Relaxed structures from a DFT study of the etch step HCl(g) → Cl (on 1 Ge) + H (on 1 O) (HCl splitting its H-Cl bond, starting over Ge and O) on bare rutile GeO2(110)

They can include metastable forms, forms that only their symmetry keeps from distorting, and reference structures, such as a clean host or a free molecule. Many lattices were held, and may come from another functional. Learned potentials proposed many of the starting structures, and made any amorphous part.

A slab (1 Cl, 48 Ge, 1 H and 96 O atoms), relaxed in r2SCAN+rVV10 with the first 72 atoms held:
146
Lattice="10.6193 0 0 3.3333 10.0826 0 0 0 27.5" pbc="T T F"
O 6.471 0.84 6
O 8.796 2.521 6
O 11.121 4.201 6
O 2.828 5.881 6
O 5.153 7.562 6
O 7.478 9.242 6
Ge 5.308 0 7.066
Ge 7.633 1.681 7.066
Ge 9.959 3.361 7.066
Ge 12.284 5.041 7.066
Ge 3.99 6.722 7.066
Ge 6.316 8.402 7.066
O 8.778 0.096 7.162
O 4.163 1.584 7.163
O 11.103 1.776 7.162
O 6.489 3.264 7.163
O 2.809 3.457 7.162
O 8.814 4.944 7.163
O 5.135 5.137 7.162
O 11.139 6.625 7.163
O 7.46 6.818 7.162
O 2.846 8.305 7.163
O 9.786 8.498 7.162
O 5.171 9.986 7.163
Ge 10.618 0 7.459
Ge 2.324 1.68 7.459
Ge 4.649 3.361 7.459
Ge 6.975 5.041 7.459
Ge 9.3 6.722 7.459
Ge 11.626 8.402 7.459
O 6.47 0.84 8.44
O 8.796 2.52 8.44
O 11.121 4.2 8.44
O 2.827 5.881 8.44
O 5.153 7.561 8.44
O 7.478 9.242 8.44
O 10.617 0 9.256
O 2.323 1.68 9.256
O 4.649 3.361 9.256
O 6.974 5.041 9.256
O 9.299 6.722 9.256
O 11.625 8.402 9.256
Ge 6.47 0.84 10.282
Ge 8.795 2.52 10.282
Ge 11.121 4.2 10.282
Ge 2.827 5.881 10.282
Ge 5.152 7.561 10.282
Ge 7.478 9.242 10.282
O 8.347 0.692 10.391
O 4.593 0.988 10.39
O 10.672 2.372 10.391
O 6.918 2.668 10.39
O 2.378 4.053 10.391
O 9.244 4.349 10.39
O 4.704 5.733 10.391
O 11.569 6.029 10.39
O 7.029 7.413 10.391
O 3.275 7.71 10.39
O 9.355 9.094 10.391
O 5.601 9.39 10.39
Ge 1.161 0.84 10.512
Ge 3.486 2.52 10.512
Ge 5.811 4.201 10.512
Ge 8.137 5.881 10.512
Ge 10.462 7.562 10.512
Ge 12.788 9.242 10.512
O 10.617 -0.001 11.677
O 2.323 1.68 11.677
O 4.649 3.36 11.677
O 6.974 5.041 11.677
O 9.3 6.721 11.677
O 11.625 8.402 11.677
O 6.472 0.837 12.244
O 5.155 7.559 12.244
O 7.478 9.242 12.249
O 8.811 2.542 12.255
O 11.118 4.205 12.274
O 2.802 5.873 12.255
Ge 5.306 0.005 13.415
Ge 7.643 1.687 13.394
Ge 3.98 6.715 13.393
Ge 6.311 8.405 13.415
O 8.743 0.149 13.518
O 4.203 1.53 13.536
O 11.071 1.819 13.547
O 6.523 3.212 13.527
Ge 9.984 3.374 13.48
O 2.779 3.501 13.547
Ge 12.263 5.021 13.48
O 5.095 5.187 13.518
O 7.426 6.874 13.539
O 2.884 8.256 13.527
O 9.743 8.549 13.539
O 5.209 9.931 13.536
Ge 10.618 0 13.645
Ge 4.649 3.36 13.645
O 8.846 4.908 13.563
Ge 6.967 5.04 13.613
O 11.164 6.583 13.564
Ge 9.298 6.724 13.634
Ge 11.628 8.408 13.612
Ge 2.323 1.681 13.651
O 6.473 0.834 14.67
O 8.777 2.504 14.659
O 2.849 5.894 14.659
O 5.158 7.557 14.669
O 7.479 9.241 14.675
O 11.125 4.196 14.754
O 2.339 1.66 15.496
O 4.661 3.352 15.495
O 6.928 5.052 15.457
O 9.275 6.756 15.526
O 11.629 8.45 15.456
O 3.335 10.069 15.495
Ge 8.783 2.522 16.449
Ge 2.832 5.894 16.448
Ge 6.47 0.835 16.467
Ge 5.16 7.561 16.466
Ge 7.476 9.246 16.468
O 10.593 2.394 16.712
O 2.385 4.136 16.711
O 9.217 4.309 16.652
Ge 8.084 5.828 16.743
O 11.617 6.045 16.651
Ge 10.532 7.598 16.741
O 8.301 0.74 16.775
O 4.64 0.924 16.788
O 6.946 2.615 16.762
Ge 11.121 4.203 16.758
O 4.675 5.793 16.775
O 7.021 7.454 16.776
O 3.319 7.668 16.76
O 9.321 9.117 16.776
O 5.648 9.327 16.788
Ge 1.146 0.861 16.863
Ge 3.472 2.541 16.863
Ge 5.79 4.187 16.874
Ge 12.809 9.26 16.874
O 2.306 1.706 17.931
O 6.979 5.047 17.913
O 9.309 6.711 17.942
O 11.62 8.401 17.912
O 0.012 0 17.952
O 4.646 3.348 17.952
H 9.753 6.099 18.574
Cl 11.025 4.339 18.985
